Relaxed surfaces of CsTbMnS3 (Cmcm)

Miller indices refer to the conventional cell with roughly a = 4.1 Å, b = 15.6 Å, c = 10.7 Å. A slab's termination, or an adsorbate's site, needn't be the most stable one. Unless it was free, the lattice is the bulk crystal's, which may come from another functional.

A (010) slab (8 Cs, 8 Mn, 24 S and 8 Tb atoms), relaxed in r2SCAN+rVV10:
48
Lattice="8.0707 0 0 0 10.6621 0 0 0 31.2285" pbc="T T F"
Cs 0.001 7.997 8.574
Cs 4.036 7.997 8.574
S 0.001 0.471 10.024
S 4.036 0.471 10.024
S 0.001 4.86 10.024
S 4.036 4.86 10.024
Mn 0.001 2.666 10.896
Mn 4.036 2.666 10.896
S 2.018 7.997 11.18
S 6.054 7.997 11.18
Tb 2.019 0.019 11.841
Tb 6.054 0.019 11.841
Tb 2.019 5.312 11.841
Tb 6.054 5.312 11.841
S 2.019 2.666 12.381
S 6.054 2.666 12.381
Mn 0.001 7.997 12.557
Mn 4.036 7.997 12.557
S 0.001 5.931 13.649
S 4.036 5.931 13.649
S 0.001 10.063 13.649
S 4.036 10.063 13.649
Cs 0.001 2.666 15.325
Cs 4.037 2.666 15.325
Cs 2.019 7.997 15.904
Cs 6.054 7.997 15.904
S 2.019 0.6 17.58
S 6.055 0.6 17.58
S 2.019 4.732 17.58
S 6.055 4.732 17.58
Mn 2.019 2.666 18.671
Mn 6.055 2.666 18.671
S 0.001 7.997 18.847
S 4.037 7.997 18.847
Tb 0.001 5.35 19.387
Tb 4.037 5.35 19.387
Tb 0.001 10.643 19.387
Tb 4.037 10.643 19.387
S 0.002 2.666 20.048
S 4.037 2.666 20.048
Mn 2.019 7.997 20.332
Mn 6.054 7.997 20.332
S 2.019 5.803 21.204
S 6.055 5.803 21.204
S 2.019 10.191 21.204
S 6.055 10.191 21.204
Cs 2.019 2.666 22.654
Cs 6.055 2.666 22.654

A (010) slab (8 Cs, 8 Mn, 24 S and 8 Tb atoms), relaxed in r2SCAN+rVV10:
48
Lattice="8.0707 0 0 0 10.6621 0 0 0 32.0113" pbc="T T F"
Cs 0.001 2.666 8.54
Cs 4.037 2.666 8.54
S 2.019 0.695 10.418
S 6.055 0.695 10.418
S 2.019 4.636 10.418
S 6.055 4.636 10.418
S 0.003 7.997 11.41
S 4.038 7.997 11.41
Mn 2.019 2.666 11.711
Mn 6.055 2.666 11.711
Tb 0.002 5.368 12.18
Tb 4.037 5.368 12.18
Tb 0.002 10.626 12.18
Tb 4.037 10.626 12.18
Mn 2.02 7.997 12.738
Mn 6.056 7.997 12.738
S 0.002 2.666 12.999
S 4.037 2.666 12.999
S 2.02 5.955 13.938
S 6.055 5.955 13.938
S 2.02 10.038 13.938
S 6.055 10.038 13.938
Cs 2.02 2.666 15.863
Cs 6.055 2.666 15.863
Cs 0.002 7.997 16.148
Cs 4.037 7.997 16.148
S 0.002 0.624 18.073
S 4.037 0.624 18.073
S 0.002 4.707 18.073
S 4.037 4.707 18.073
S 2.02 7.997 19.012
S 6.055 7.997 19.012
Mn 0.001 2.666 19.273
Mn 4.037 2.666 19.273
Tb 2.02 0.036 19.832
Tb 6.055 0.036 19.832
Tb 2.02 5.295 19.832
Tb 6.055 5.295 19.832
Mn 0.002 7.997 20.3
Mn 4.038 7.997 20.3
S 2.019 2.666 20.601
S 6.055 2.666 20.601
S 0.002 6.026 21.594
S 4.038 6.026 21.594
S 0.002 9.967 21.594
S 4.038 9.967 21.594
Cs 2.02 7.997 23.471
Cs 6.056 7.997 23.471

A (130) slab (8 Cs, 8 Mn, 24 S and 8 Tb atoms), relaxed in r2SCAN+rVV10:
48
Lattice="9.731 0 0 0 10.6621 0 0 0 28.2473" pbc="T T F"
Mn 5.768 7.997 8.484
Cs 1.83 7.997 8.682
S 4.906 5.926 8.825
S 4.906 10.067 8.825
S 8.077 7.997 9.043
Tb 7.362 0.013 9.67
Cs 3.378 2.666 9.656
Tb 7.362 5.319 9.67
S 0.333 0.54 9.84
S 6.961 2.666 9.809
S 0.333 4.791 9.84
Mn 9.269 2.666 10.481
Mn 8.298 7.997 11.441
Cs 4.347 7.997 11.943
S 0.879 7.997 12.117
S 7.36 5.964 12.217
S 7.36 10.029 12.217
Tb 0.341 0.017 12.542
Tb 0.341 5.314 12.542
S 2.966 0.607 13.002
S 9.494 2.666 12.956
S 2.966 4.724 13.002
Cs 5.931 2.666 13.125
Mn 2.076 2.666 13.694
Mn 1.05 7.997 14.553
Cs 6.926 7.997 15.122
S 0.16 5.938 15.245
S 0.16 10.055 15.245
S 3.363 7.997 15.291
Tb 2.785 5.348 15.706
Tb 2.785 10.645 15.706
S 5.497 0.633 16.031
S 5.497 4.698 16.031
S 2.247 2.666 16.131
Cs 8.51 2.666 16.304
Mn 4.559 2.666 16.806
Mn 3.588 7.997 17.766
S 2.793 5.871 18.407
S 5.896 7.997 18.439
S 2.793 10.122 18.407
Tb 5.495 5.344 18.577
Cs 9.479 7.997 18.591
Tb 5.495 10.65 18.577
S 4.78 2.666 19.204
S 7.951 0.595 19.422
S 7.951 4.736 19.422
Cs 1.296 2.666 19.565
Mn 7.089 2.666 19.764

A (110) slab (8 Cs, 8 Mn, 24 S and 8 Tb atoms), relaxed in r2SCAN+rVV10:
48
Lattice="7.8828 0 0 0 10.6621 0 0 0 31.6651" pbc="T T F"
S 6.77 5.859 8.406
Mn 7.559 7.997 8.388
S 6.77 10.135 8.406
Cs 5.137 2.666 8.628
S 1.578 7.997 9.892
S 0.336 2.666 10.16
Tb 0.75 5.335 10.181
Tb 0.75 10.658 10.181
Cs 4.876 7.997 10.814
S 3.194 0.581 11.389
S 3.194 4.75 11.389
Mn 2.151 2.666 11.712
Mn 0.868 7.997 12.185
S 7.615 5.95 12.529
S 7.615 10.043 12.529
Cs 5.892 2.666 12.821
S 2.765 7.997 13.69
Tb 2.105 0.015 13.879
Tb 2.105 5.316 13.879
S 1.397 2.666 14.052
Cs 6.026 7.997 14.964
S 4.305 0.611 15.388
S 4.305 4.72 15.388
Mn 3.198 2.666 15.681
Mn 1.969 7.997 15.984
S 0.862 5.942 16.277
S 0.862 10.051 16.277
Cs 7.023 2.666 16.701
S 3.769 7.997 17.613
Tb 3.062 5.346 17.786
Tb 3.062 10.647 17.786
S 2.401 2.666 17.975
Cs 7.157 7.997 18.844
S 5.434 0.619 19.136
S 5.434 4.712 19.136
Mn 4.298 2.666 19.48
Mn 3.016 7.997 19.953
S 1.973 5.912 20.276
S 1.973 10.081 20.276
Cs 0.29 2.666 20.851
Tb 4.417 0.004 21.484
Tb 4.417 5.327 21.484
S 4.83 7.997 21.506
S 3.588 2.666 21.773
Cs 0.029 7.997 23.037
S 6.279 0.528 23.259
Mn 5.49 2.666 23.277
S 6.279 4.803 23.259

A (010) slab (12 Cs, 12 Mn, 36 S and 12 Tb atoms), relaxed in r2SCAN+rVV10 with the first 28 atoms held:
72
Lattice="8.0707 0 0 0 10.6621 0 0 0 39.6312" pbc="T T F"
Cs 2.02 2.666 15.81
Cs 6.055 2.666 15.81
Cs 0.002 7.997 16.201
Cs 4.037 7.997 16.201
S 0.002 0.619 18.037
S 4.038 0.619 18.037
S 0.002 4.712 18.037
S 4.038 4.712 18.037
S 2.02 7.997 19.079
S 6.055 7.997 19.079
Mn 0.002 2.666 19.195
Mn 4.038 2.666 19.195
Tb 2.02 0 19.816
Tb 6.055 0 19.816
Tb 2.02 5.331 19.816
Tb 6.055 5.331 19.816
Mn 0.002 7.997 20.437
Mn 4.038 7.997 20.437
S 2.02 2.666 20.552
S 6.056 2.666 20.552
S 0.002 5.95 21.594
S 4.038 5.95 21.594
S 0.002 10.043 21.594
S 4.038 10.043 21.594
Cs 0.003 2.666 23.43
Cs 4.038 2.666 23.43
Cs 2.02 7.997 23.821
Cs 6.056 7.997 23.821
Cs 0.002 2.666 8.537
Cs 4.037 2.666 8.537
S 2.019 0.688 10.417
S 6.055 0.688 10.417
S 2.019 4.644 10.417
S 6.055 4.644 10.417
S 0.002 7.997 11.421
S 4.037 7.997 11.421
Mn 2.019 2.666 11.695
Mn 6.055 2.666 11.695
Tb 0.002 5.369 12.184
Tb 4.037 5.369 12.184
Tb 0.002 10.624 12.184
Tb 4.037 10.624 12.184
Mn 2.019 7.997 12.754
Mn 6.055 7.997 12.754
S 0.002 2.666 12.982
S 4.037 2.666 12.982
S 2.019 5.954 13.948
S 6.055 5.954 13.948
S 2.019 10.039 13.948
S 6.055 10.039 13.948
S 2.021 0.623 25.683
S 6.056 0.623 25.683
S 2.021 4.708 25.683
S 6.056 4.708 25.683
S 0.003 7.997 26.649
S 4.039 7.997 26.649
Mn 2.021 2.666 26.877
Mn 6.056 2.666 26.877
Tb 0.003 0.038 27.447
Tb 4.039 0.038 27.447
Tb 0.003 5.293 27.447
Tb 4.039 5.293 27.447
Mn 2.021 7.997 27.936
Mn 6.056 7.997 27.936
S 0.003 2.666 28.21
S 4.039 2.666 28.21
S 2.021 6.019 29.214
S 6.056 6.019 29.214
S 2.021 9.975 29.214
S 6.056 9.975 29.214
Cs 0.003 7.997 31.094
Cs 4.039 7.997 31.094

A (010) slab (12 Cs, 12 Mn, 36 S and 12 Tb atoms), relaxed in r2SCAN+rVV10 with the first 28 atoms held:
72
Lattice="8.0707 0 0 0 10.6621 0 0 0 38.8484" pbc="T T F"
Cs 0.001 2.666 15.419
Cs 4.037 2.666 15.419
Cs 2.019 7.997 15.81
Cs 6.054 7.997 15.81
S 2.019 0.619 17.646
S 6.055 0.619 17.646
S 2.019 4.712 17.646
S 6.055 4.712 17.646
S 0.001 7.997 18.688
S 4.037 7.997 18.688
Mn 2.019 2.666 18.803
Mn 6.055 2.666 18.803
Tb 0.002 0 19.424
Tb 4.037 0 19.424
Tb 0.002 5.331 19.424
Tb 4.037 5.331 19.424
Mn 2.019 7.997 20.045
Mn 6.055 7.997 20.045
S 0.002 2.666 20.16
S 4.037 2.666 20.16
S 2.019 5.95 21.203
S 6.055 5.95 21.203
S 2.019 10.043 21.203
S 6.055 10.043 21.203
Cs 2.02 2.666 23.038
Cs 6.055 2.666 23.038
Cs 0.002 7.997 23.43
Cs 4.037 7.997 23.43
Cs 0.001 7.997 8.565
Cs 4.036 7.997 8.565
S 0.001 0.481 10.023
S 4.036 0.481 10.023
S 0.001 4.85 10.023
S 4.036 4.85 10.023
Mn 0.001 2.666 10.92
Mn 4.036 2.666 10.92
S 2.018 7.997 11.168
S 6.054 7.997 11.168
Tb 2.019 0.024 11.835
Tb 6.054 0.024 11.835
Tb 2.019 5.307 11.835
Tb 6.054 5.307 11.835
S 2.019 2.666 12.405
S 6.054 2.666 12.405
Mn 0.001 7.997 12.537
Mn 4.036 7.997 12.537
S 0.001 5.931 13.636
S 4.036 5.931 13.636
S 0.001 10.062 13.636
S 4.036 10.062 13.636
S 0.002 0.6 25.212
S 4.038 0.6 25.212
S 0.002 4.731 25.212
S 4.038 4.731 25.212
Mn 0.002 2.666 26.311
Mn 4.038 2.666 26.311
S 2.02 7.997 26.444
S 6.055 7.997 26.444
Tb 2.02 5.355 27.013
Tb 6.055 5.355 27.013
Tb 2.02 10.638 27.013
Tb 6.055 10.638 27.013
S 2.02 2.666 27.68
S 6.056 2.666 27.68
Mn 0.002 7.997 27.928
Mn 4.038 7.997 27.928
S 0.002 5.812 28.825
S 4.038 5.812 28.825
S 0.002 10.181 28.825
S 4.038 10.181 28.825
Cs 0.002 2.666 30.283
Cs 4.038 2.666 30.283
